Relaxed crystal structures

Ca2Si (Fm-3m), relaxed in HSE06+D3:
{"group": "Fm-3m", "cell": {"a": 7.046}, "sites": [["Si", "4a", 0, 0, 0], ["Ca", "8c", 0.25, 0.25, 0.25]]}

SrCaSi (F-43m), relaxed in r2SCAN+rVV10:
{"group": "F-43m", "cell": {"a": 7.378}, "sites": [["Si", "4a", 0, 0, 0], ["Ca", "4c", 0.25, 0.25, 0.25], ["Sr", "4d", 0.75, 0.75, 0.75]]}

Y2SiI2 (P-3m1), relaxed in r2SCAN+rVV10:
{"group": "P-3m1", "cell": {"a": 4.203, "c": 10.602}, "sites": [["Si", "1a", 0, 0, 0], ["Y", "2d", "1/3", "2/3", 0.1464], ["I", "2d", "1/3", "2/3", 0.6644]]}
